Relaxed structures: Fm-3m NaF(100) on R3m MoS2(0001)

5 cells of NaF(100) on 6 of MoS2(0001), with [011] along [1-210]; the film is strained by +2.7% and −1.1% in the plane and +0.0% along its normal. The learned potential PET-MAD placed the film on the substrate, for up to three pairs of terminations. DFT then relaxed up to 6 Å on each side of the interface, with the rest of the substrate held and the rest of the film rigid, and the same atoms of each slab alone.

The interface (40 F, 24 Mo, 40 Na and 48 S atoms), relaxed in r2SCAN+rVV10:
152
Lattice="3.1776 0 0 0 16.5111 0 0 0 53.76" pbc="T T F"
S 1.587 0.926 6.541
S 3.175 3.678 6.541
S 1.587 6.43 6.541
S 3.175 9.182 6.541
S 1.587 11.934 6.541
S 3.175 14.686 6.541
Mo 3.175 0.009 8.096
Mo 1.586 2.76 8.096
Mo 3.175 5.512 8.096
Mo 1.586 8.264 8.096
Mo 3.175 11.016 8.096
Mo 1.586 13.768 8.096
S 1.587 0.927 9.65
S 3.176 3.679 9.65
S 1.587 6.431 9.65
S 3.176 9.183 9.65
S 1.587 11.935 9.65
S 3.176 14.687 9.65
S 0 0 12.685
S 1.589 2.752 12.685
S 0 5.504 12.685
S 1.589 8.255 12.685
S 0 11.007 12.685
S 1.589 13.759 12.685
Mo 0 1.835 14.239
Mo 1.589 4.586 14.239
Mo 0 7.338 14.239
Mo 1.589 10.09 14.239
Mo 0 12.842 14.239
Mo 1.589 15.594 14.239
S 0 0 15.794
S 1.589 2.752 15.794
S 0 5.504 15.794
S 1.589 8.255 15.794
S 0 11.007 15.794
S 1.589 13.759 15.794
S 0 1.835 18.887
S 1.589 4.586 18.887
S 0 7.338 18.887
S 1.589 10.09 18.887
S 0 12.842 18.887
S 1.589 15.594 18.887
Mo 1.589 0.917 20.442
Mo 0 3.669 20.442
Mo 1.589 6.421 20.442
Mo 0 9.173 20.442
Mo 1.589 11.925 20.442
Mo 0 14.677 20.442
S 0 1.835 21.997
S 1.589 4.586 21.997
S 0 7.338 21.997
S 1.589 10.09 21.997
S 0 12.842 21.997
S 1.589 15.594 21.997
S 3.168 9.183 25.033
S 1.584 11.947 25.041
S 1.582 0.929 25.099
S 3.17 3.669 25.092
S 1.583 6.421 25.059
S 3.169 14.698 25.075
Mo 3.171 0.006 26.649
Mo 3.172 5.52 26.624
Mo 1.579 8.271 26.59
Mo 3.172 11.019 26.587
Mo 1.581 13.764 26.617
Mo 1.581 2.764 26.653
S 3.165 9.19 28.14
S 1.583 0.923 28.204
S 3.169 3.7 28.197
S 1.585 6.455 28.167
S 1.587 11.917 28.151
S 3.167 14.665 28.181
Na 2.162 0.774 31.232
F 0.571 2.418 31.215
Na 2.153 4.067 31.22
F 0.557 5.716 31.213
Na 2.158 7.369 31.227
F 0.585 9.024 31.234
Na 2.158 10.681 31.225
F 0.553 12.337 31.212
Na 2.154 13.989 31.216
F 0.577 15.642 31.219
F 2.156 0.772 33.508
Na 0.567 2.422 33.5
F 2.155 4.072 33.502
Na 0.566 5.721 33.498
F 2.156 7.372 33.505
Na 0.568 9.026 33.504
F 2.156 10.681 33.503
Na 0.565 12.332 33.496
F 2.155 13.982 33.5
Na 0.567 15.633 33.5
Na 2.155 0.772 35.785
F 0.567 2.423 35.788
Na 2.155 4.073 35.784
F 0.567 5.724 35.787
Na 2.155 7.375 35.785
F 0.567 9.027 35.788
Na 2.156 10.679 35.784
F 0.567 12.33 35.786
Na 2.156 13.981 35.783
F 0.567 15.631 35.787
F 2.155 0.772 38.069
Na 0.567 2.423 38.069
F 2.155 4.074 38.069
Na 0.567 5.725 38.069
F 2.155 7.377 38.069
Na 0.567 9.028 38.069
F 2.155 10.679 38.069
Na 0.567 12.33 38.069
F 2.155 13.981 38.069
Na 0.567 15.632 38.069
Na 2.155 0.772 40.341
F 0.567 2.423 40.341
Na 2.155 4.074 40.341
F 0.567 5.725 40.341
Na 2.155 7.377 40.341
F 0.567 9.028 40.341
Na 2.155 10.679 40.341
F 0.567 12.33 40.341
Na 2.155 13.981 40.341
F 0.567 15.632 40.341
F 2.155 0.772 42.613
Na 0.567 2.423 42.613
F 2.155 4.074 42.613
Na 0.567 5.725 42.613
F 2.155 7.377 42.613
Na 0.567 9.028 42.613
F 2.155 10.679 42.613
Na 0.567 12.33 42.613
F 2.155 13.981 42.613
Na 0.567 15.632 42.613
Na 2.162 0.775 44.901
F 0.574 2.426 44.896
Na 2.162 4.077 44.901
F 0.574 5.728 44.896
Na 2.162 7.379 44.901
F 0.574 9.031 44.896
Na 2.162 10.681 44.901
F 0.574 12.333 44.896
Na 2.162 13.984 44.901
F 0.574 15.635 44.896
F 2.157 0.77 47.204
Na 0.567 2.42 47.17
F 2.157 4.072 47.204
Na 0.567 5.723 47.17
F 2.157 7.374 47.204
Na 0.567 9.025 47.17
F 2.157 10.677 47.204
Na 0.567 12.327 47.17
F 2.157 13.979 47.204
Na 0.567 15.629 47.17

The strained slab of Fm-3m NaF(100) alone (40 F and 40 Na atoms), relaxed in r2SCAN+rVV10:
80
Lattice="3.1776 0 0 0 16.5111 0 0 0 30.24" pbc="T T F"
Na 2.152 0.767 7.147
F 0.566 2.419 7.13
Na 2.156 4.069 7.147
F 0.567 5.721 7.13
Na 2.156 7.371 7.147
F 0.567 9.024 7.13
Na 2.155 10.674 7.147
F 0.565 12.326 7.13
Na 2.153 13.976 7.147
F 0.564 15.628 7.131
F 2.154 0.77 9.425
Na 0.564 2.42 9.42
F 2.155 4.072 9.424
Na 0.567 5.724 9.421
F 2.156 7.375 9.425
Na 0.566 9.026 9.421
F 2.155 10.677 9.425
Na 0.566 12.327 9.422
F 2.154 13.978 9.425
Na 0.564 15.63 9.422
Na 2.155 0.771 11.709
F 0.567 2.422 11.708
Na 2.154 4.073 11.707
F 0.567 5.725 11.708
Na 2.155 7.376 11.709
F 0.568 9.027 11.708
Na 2.157 10.677 11.708
F 0.57 12.329 11.708
Na 2.16 13.98 11.71
F 0.567 15.632 11.708
F 2.156 0.773 13.991
Na 0.567 2.424 13.991
F 2.156 4.075 13.991
Na 0.567 5.726 13.991
F 2.156 7.378 13.991
Na 0.567 9.029 13.991
F 2.156 10.68 13.991
Na 0.567 12.331 13.991
F 2.156 13.982 13.991
Na 0.567 15.633 13.991
Na 2.156 0.773 16.263
F 0.567 2.424 16.263
Na 2.156 4.075 16.263
F 0.567 5.726 16.263
Na 2.156 7.378 16.263
F 0.567 9.029 16.263
Na 2.156 10.68 16.263
F 0.567 12.331 16.263
Na 2.156 13.982 16.263
F 0.567 15.633 16.263
F 2.156 0.773 18.535
Na 0.567 2.424 18.535
F 2.156 4.075 18.535
Na 0.567 5.726 18.535
F 2.156 7.378 18.535
Na 0.567 9.029 18.535
F 2.156 10.68 18.535
Na 0.567 12.331 18.535
F 2.156 13.982 18.535
Na 0.567 15.633 18.535
Na 2.162 0.776 20.823
F 0.575 2.427 20.818
Na 2.162 4.078 20.823
F 0.575 5.729 20.818
Na 2.162 7.38 20.823
F 0.575 9.032 20.818
Na 2.162 10.682 20.823
F 0.575 12.334 20.818
Na 2.162 13.985 20.823
F 0.575 15.636 20.818
F 2.158 0.771 23.126
Na 0.568 2.421 23.092
F 2.158 4.073 23.126
Na 0.568 5.724 23.092
F 2.158 7.375 23.126
Na 0.568 9.026 23.092
F 2.158 10.678 23.126
Na 0.568 12.328 23.092
F 2.158 13.98 23.126
Na 0.568 15.63 23.092
